Relaxed structures: F-43m GaAs(110) on Cmc21 Ge2ON2(110)

4 cells of GaAs(110) on 3 of Ge2ON2(110), with [001] along [1-10]; the film is strained by −3.2% and −4.1% in the plane and +2.2% along its normal. The learned potential PET-MAD placed the film on the substrate, for up to three pairs of terminations. DFT then relaxed up to 6 Å on each side of the interface, with the rest of the substrate held and the rest of the film rigid, and the same atoms of each slab alone.

The interface (48 As, 48 Ga, 48 Ge, 48 N and 24 O atoms), relaxed in r2SCAN+rVV10:
216
Lattice="0 5.4668 0 -15.3273 0 0 0 0 56" pbc="T T F"
N -14.592 2.428 6.839
N -9.483 2.428 6.839
N -4.374 2.428 6.839
Ge -12.966 2.766 7.265
Ge -7.857 2.766 7.265
Ge -2.748 2.766 7.265
O -12.248 4.341 7.276
O -7.139 4.341 7.276
O -2.03 4.341 7.276
N -11.974 1.556 8.113
N -6.865 1.556 8.113
N -1.756 1.556 8.113
Ge -15.279 1.735 8.344
Ge -10.17 1.735 8.344
Ge -5.061 1.735 8.344
Ge -12.754 5.447 8.59
Ge -7.645 5.447 8.59
Ge -2.536 5.447 8.59
N -14.547 0.107 8.847
N -9.438 0.107 8.847
N -4.329 0.107 8.847
O -14.951 2.779 9.76
O -9.842 2.779 9.76
O -4.733 2.779 9.76
Ge -15.309 4.463 10.097
Ge -10.199 4.463 10.097
Ge -5.09 4.463 10.097
N -11.994 4.806 10.116
N -6.885 4.806 10.116
N -1.776 4.806 10.116
N -14.55 4.809 11.726
N -9.441 4.809 11.726
N -4.332 4.809 11.726
Ge -12.757 5.132 11.752
Ge -7.648 5.132 11.752
Ge -2.538 5.132 11.752
O -12.311 1.32 12.158
O -7.202 1.32 12.158
O -2.093 1.32 12.158
N -11.995 4.025 12.997
N -6.886 4.025 12.997
N -1.777 4.025 12.997
Ge -15.311 4.192 13.273
Ge -10.202 4.192 13.273
Ge -5.093 4.192 13.273
Ge -12.757 2.423 13.457
Ge -7.648 2.423 13.457
Ge -2.538 2.423 13.457
N -14.55 2.591 13.733
N -9.441 2.591 13.733
N -4.332 2.591 13.733
O -14.866 5.295 14.572
O -9.757 5.295 14.572
O -4.647 5.295 14.572
Ge -15.311 1.484 14.977
Ge -10.202 1.484 14.977
Ge -5.093 1.484 14.977
N -11.995 1.806 15.004
N -6.886 1.806 15.004
N -1.777 1.806 15.004
N -14.55 1.789 16.615
N -9.441 1.789 16.615
N -4.332 1.789 16.615
Ge -12.757 2.111 16.641
Ge -7.648 2.111 16.641
Ge -2.538 2.111 16.641
O -12.311 3.766 17.047
O -7.202 3.766 17.047
O -2.093 3.766 17.047
N -11.995 1.004 17.886
N -6.886 1.004 17.886
N -1.777 1.004 17.886
Ge -15.311 1.171 18.162
Ge -10.202 1.171 18.162
Ge -5.093 1.171 18.162
Ge -12.757 4.87 18.346
Ge -7.648 4.87 18.346
Ge -2.538 4.87 18.346
N -14.55 5.037 18.622
N -9.441 5.037 18.622
N -4.332 5.037 18.622
O -14.866 2.275 19.461
O -9.757 2.275 19.461
O -4.647 2.275 19.461
Ge -15.311 3.93 19.866
Ge -10.202 3.93 19.866
Ge -5.093 3.93 19.866
N -12.006 4.216 19.871
N -1.777 4.245 19.888
N -6.879 4.265 19.893
N -14.575 4.242 21.539
N -9.432 4.24 21.484
N -4.322 4.21 21.51
Ge -12.767 4.544 21.496
Ge -2.531 4.51 21.535
Ge -7.626 4.508 21.551
O -12.416 0.771 21.766
O -1.942 0.623 22.035
O -7.15 0.638 22.067
N -6.854 3.348 22.73
N -12.014 3.433 22.721
N -1.791 3.382 22.766
Ge -5.063 3.404 22.984
Ge -10.205 3.541 22.977
Ge -12.773 1.809 23.136
Ge -0.021 3.588 23.062
Ge -2.522 1.763 23.238
Ge -7.585 1.782 23.334
N -4.319 1.783 23.374
N -9.405 1.959 23.421
N -14.586 1.974 23.459
O -9.932 4.688 24.291
O -4.687 4.419 24.43
O -15.174 4.656 24.619
Ge -10.207 0.934 24.743
N -12.014 1.245 24.654
Ge -15.287 1.02 24.878
N -6.737 1.275 24.894
N -1.79 1.334 24.892
Ge -4.88 0.825 24.976
Ga -8.27 4.443 26.002
Ga -12.116 2.389 26.197
Ga -4.617 3.602 26.239
As -2.433 2.432 26.324
As -6.733 2.4 26.458
Ga -0.521 3.877 26.547
As -14.334 2.069 26.84
As -9.846 2.234 26.787
As -12.121 4.716 28.333
As -4.45 4.947 28.347
Ga -2.59 1.01 28.435
Ga -6.452 0.893 28.469
As -8.253 4.785 28.573
As -0.669 5.048 28.627
Ga -10.202 0.701 28.668
Ga -13.912 0.712 28.871
Ga -12.075 3.682 30.535
Ga -4.499 3.703 30.512
As -10.227 2.165 30.61
As -6.344 2.174 30.556
As -2.625 2.201 30.555
Ga -8.281 3.57 30.626
Ga -0.694 3.568 30.605
As -14.018 2.269 30.668
Ga -14.053 0.88 32.631
Ga -10.221 0.88 32.631
Ga -6.389 0.88 32.631
Ga -2.557 0.88 32.631
As -12.137 4.928 32.631
As -8.305 4.928 32.631
As -4.473 4.928 32.631
As -0.641 4.928 32.631
As -14.053 2.194 34.672
As -10.221 2.194 34.672
As -6.389 2.194 34.672
As -2.557 2.194 34.672
Ga -12.137 3.613 34.673
Ga -8.305 3.613 34.673
Ga -4.473 3.613 34.673
Ga -0.641 3.613 34.673
Ga -14.053 0.88 36.714
Ga -10.221 0.88 36.714
Ga -6.389 0.88 36.714
Ga -2.557 0.88 36.714
As -12.137 4.928 36.714
As -8.305 4.928 36.714
As -4.473 4.928 36.714
As -0.641 4.928 36.714
As -14.053 2.194 38.755
As -10.221 2.194 38.755
As -6.389 2.194 38.755
As -2.557 2.194 38.755
Ga -12.137 3.613 38.755
Ga -8.305 3.613 38.755
Ga -4.473 3.613 38.755
Ga -0.641 3.613 38.755
Ga -14.053 0.88 40.797
Ga -10.221 0.88 40.797
Ga -6.389 0.88 40.797
Ga -2.557 0.88 40.797
As -12.137 4.928 40.796
As -8.305 4.928 40.796
As -4.473 4.928 40.796
As -0.641 4.928 40.796
As -14.053 2.194 42.838
As -10.221 2.194 42.838
As -6.389 2.194 42.838
As -2.557 2.194 42.838
Ga -12.137 3.613 42.838
Ga -8.305 3.613 42.838
Ga -4.473 3.613 42.838
Ga -0.641 3.613 42.838
Ga -14.054 0.863 44.852
Ga -10.222 0.863 44.852
Ga -6.39 0.863 44.852
Ga -2.558 0.863 44.852
As -12.138 4.901 44.9
As -8.306 4.901 44.9
As -4.474 4.901 44.9
As -0.643 4.901 44.9
As -14.056 2.195 46.881
As -10.225 2.195 46.881
As -6.393 2.195 46.881
As -2.561 2.195 46.881
Ga -12.14 3.631 47.02
Ga -8.308 3.631 47.02
Ga -4.476 3.631 47.02
Ga -0.644 3.631 47.02
Ga -14.06 0.461 48.534
Ga -10.228 0.461 48.534
Ga -6.396 0.461 48.534
Ga -2.564 0.461 48.534
As -12.144 4.713 49.24
As -8.313 4.713 49.24
As -4.481 4.713 49.24
As -0.649 4.713 49.24

The strained slab of F-43m GaAs(110) alone (48 As and 48 Ga atoms), relaxed in r2SCAN+rVV10:
96
Lattice="0 5.4668 0 -15.3273 0 0 0 0 38.4" pbc="T T F"
As -10.383 2.05 7.687
As -14.214 2.05 7.687
As -6.551 2.05 7.687
As -2.719 2.051 7.688
Ga -12.298 3.265 8.397
Ga -8.467 3.265 8.397
Ga -4.635 3.265 8.398
Ga -0.803 3.265 8.397
Ga -14.213 0.973 9.909
Ga -10.381 0.972 9.908
Ga -6.55 0.973 9.909
Ga -2.717 0.972 9.909
As -12.297 4.998 10.049
As -8.465 4.998 10.049
As -4.634 4.998 10.05
As -0.801 4.998 10.049
As -14.212 2.233 12.025
As -10.38 2.233 12.025
As -6.548 2.233 12.025
As -2.716 2.233 12.025
Ga -12.296 3.665 12.083
Ga -8.464 3.665 12.083
Ga -4.633 3.665 12.083
Ga -0.801 3.665 12.083
Ga -14.211 0.947 14.097
Ga -10.379 0.947 14.097
Ga -6.548 0.947 14.097
Ga -2.716 0.947 14.097
As -12.295 4.995 14.097
As -8.463 4.995 14.097
As -4.631 4.995 14.097
As -0.8 4.995 14.097
As -14.211 2.262 16.138
As -10.379 2.262 16.138
As -6.547 2.262 16.138
As -2.715 2.262 16.138
Ga -12.295 3.681 16.138
Ga -8.463 3.681 16.138
Ga -4.632 3.681 16.138
Ga -0.8 3.681 16.138
Ga -14.211 0.947 18.18
Ga -10.379 0.947 18.18
Ga -6.548 0.947 18.18
Ga -2.716 0.947 18.18
As -12.295 4.995 18.179
As -8.463 4.995 18.179
As -4.631 4.995 18.179
As -0.8 4.995 18.179
As -14.211 2.262 20.221
As -10.379 2.262 20.221
As -6.547 2.262 20.221
As -2.715 2.262 20.221
Ga -12.295 3.681 20.221
Ga -8.463 3.681 20.221
Ga -4.632 3.681 20.221
Ga -0.8 3.681 20.221
Ga -14.211 0.947 22.262
Ga -10.379 0.947 22.262
Ga -6.548 0.947 22.262
Ga -2.716 0.947 22.262
As -12.295 4.995 22.262
As -8.463 4.995 22.262
As -4.631 4.995 22.262
As -0.8 4.995 22.262
As -14.211 2.262 24.303
As -10.379 2.262 24.303
As -6.547 2.262 24.303
As -2.715 2.262 24.303
Ga -12.295 3.681 24.304
Ga -8.463 3.681 24.304
Ga -4.632 3.681 24.304
Ga -0.8 3.681 24.304
Ga -14.212 0.93 26.318
Ga -10.38 0.93 26.318
Ga -6.549 0.93 26.318
Ga -2.717 0.93 26.318
As -12.297 4.968 26.366
As -8.465 4.968 26.366
As -4.633 4.968 26.366
As -0.801 4.968 26.366
As -14.215 2.262 28.347
As -10.383 2.262 28.347
As -6.551 2.262 28.347
As -2.72 2.262 28.347
Ga -12.298 3.698 28.486
Ga -8.466 3.698 28.486
Ga -4.635 3.698 28.486
Ga -0.803 3.698 28.486
Ga -14.218 0.528 30
Ga -10.386 0.528 30
Ga -6.555 0.528 30
Ga -2.723 0.528 30
As -12.303 4.781 30.705
As -8.471 4.781 30.705
As -4.639 4.781 30.705
As -0.807 4.781 30.705
